Relaxed surfaces of Ga2S3 (R-3m)

Miller indices refer to the conventional cell with roughly a = 3.5 Å, c = 26.1 Å. A slab's termination, or an adsorbate's site, needn't be the most stable one. Unless it was free, the lattice is the bulk crystal's, which may come from another functional.

A (0001) slab (4 Ga and 6 S atoms), relaxed in r2SCAN+rVV10 with the first 4 atoms held:
10
Lattice="3.5268 0 0 -1.7634 3.0543 0 0 0 28.3519" pbc="T T F"
Ga 0 0 11.494
S 1.763 1.018 12.629
S 0 2.036 15.723
Ga 0 0 16.858
S 0 0 6.97
Ga 1.763 1.018 8.104
S 0 2.036 9.799
S 1.763 1.018 18.553
Ga 0 2.036 20.248
S 0 0 21.382

A (10-11) slab (24 Ga and 36 S atoms), relaxed in r2SCAN+rVV10 with the first 30 atoms held:
60
Lattice="7.0535 0 0 -1.7634 8.8123 0 0 0 32.1429" pbc="T T F"
Ga 1.763 2.272 11.831
Ga 5.29 2.272 11.831
S 0 6.59 12.353
S 3.527 6.59 12.353
S 0 0.706 13.038
S 3.527 0.706 13.038
S 1.763 3.634 13.722
S 5.29 3.634 13.722
Ga 0 7.952 14.245
Ga 3.527 7.952 14.245
Ga 0 2.625 14.864
Ga 3.527 2.625 14.864
S 1.763 6.943 15.387
S 5.29 6.943 15.387
S 1.763 1.059 16.071
S 5.29 1.059 16.071
S 0 3.987 16.756
S 3.527 3.987 16.756
Ga 1.763 8.305 17.279
Ga 5.29 8.305 17.279
Ga 1.763 2.977 17.898
Ga 5.29 2.977 17.898
S 0 7.296 18.421
S 3.527 7.296 18.421
S 0 1.411 19.105
S 3.527 1.411 19.105
S 1.763 4.339 19.79
S 5.29 4.339 19.79
Ga 0 8.658 20.312
Ga 3.527 8.658 20.312
S 0.109 0.459 7.146
S 5.106 3.032 7.24
S 1.841 7.384 7.203
S 1.636 3.717 7.455
Ga -0.079 7.96 8.193
Ga 3.75 8.021 8.176
Ga -0.052 2.565 8.325
Ga 3.424 3.208 8.564
S 5.328 6.424 8.995
S 5.252 0.243 10.224
S 1.885 0.251 10.21
S -0.017 3.19 10.592
S 3.521 3.429 10.796
Ga 5.3 7.583 11.084
Ga 1.775 7.834 11.415
Ga 3.515 3.095 20.728
Ga -0.01 3.346 21.059
S 1.769 7.5 21.347
S 5.307 7.739 21.551
S 1.801 1.874 21.919
S 5.168 1.866 21.933
S -0.038 4.506 23.148
Ga 1.866 7.721 23.579
Ga 5.342 8.364 23.818
Ga 5.37 2.97 23.95
Ga 1.541 2.909 23.967
S 3.654 7.212 24.688
S 3.449 3.546 24.939
S 0.184 7.897 24.903
S -0.109 1.659 24.997

A (01-18) slab (12 Ga and 18 S atoms), relaxed in r2SCAN+rVV10 with the first 10 atoms held:
30
Lattice="3.5268 0 0 0 11.9564 0 0 0 25.9934" pbc="T T F"
S 1.763 5.89 11.442
Ga 0 7.414 11.469
S 1.763 9.349 11.879
S 1.763 0.851 12.315
Ga 0 11.283 12.288
S 0 3.81 13.678
Ga 1.763 5.334 13.705
S 0 7.268 14.115
Ga 1.763 9.203 14.524
S 0 10.727 14.551
S 1.763 10.186 6.902
S 1.763 5.136 7.47
Ga 0 11.711 7.469
S 1.763 1.414 7.653
Ga 0 4.238 8.388
S 0 7.938 9.173
Ga 1.763 9.473 9.156
S 0 11.257 9.774
Ga 1.763 1.515 10.015
S 0 3.043 10.285
S 1.763 1.618 15.709
Ga 0 3.146 15.978
S 1.763 5.36 16.219
Ga 0 7.145 16.837
S 1.763 8.679 16.82
Ga 1.763 0.423 17.605
S 0 3.247 18.34
Ga 1.763 4.906 18.525
S 0 11.481 18.524
S 0 6.431 19.091

A (01-15) slab (12 Ga and 18 S atoms), relaxed in r2SCAN+rVV10 with the first 10 atoms held:
30
Lattice="3.5268 0 0 1.7634 10.1258 0 0 0 27.8169" pbc="T T F"
S 1.763 4.383 12.251
S 1.763 0.913 12.588
Ga 3.527 2.89 12.56
Ga 1.763 9.062 12.616
S 3.527 7.57 12.926
S 3.527 2.847 14.891
Ga 1.763 1.355 15.201
S 1.763 9.504 15.229
Ga 3.527 7.527 15.257
S 1.763 6.034 15.566
S 1.763 7.577 6.603
S 1.763 0.699 7.554
S 1.763 3.966 7.61
Ga 3.527 6.913 7.702
Ga 3.527 2.302 7.777
S 3.527 6.142 9.809
Ga 1.763 0.512 9.931
Ga 1.763 4.603 9.878
S 3.527 2.34 10.127
S 1.763 9.119 10.25
S 1.763 1.298 17.567
S 3.527 8.077 17.69
Ga 1.763 5.814 17.939
Ga 1.763 9.905 17.886
S 3.527 4.274 18.008
Ga 3.527 8.115 20.04
Ga 3.527 3.504 20.115
S 1.763 6.45 20.207
S 1.763 9.718 20.263
S 1.763 2.84 21.214
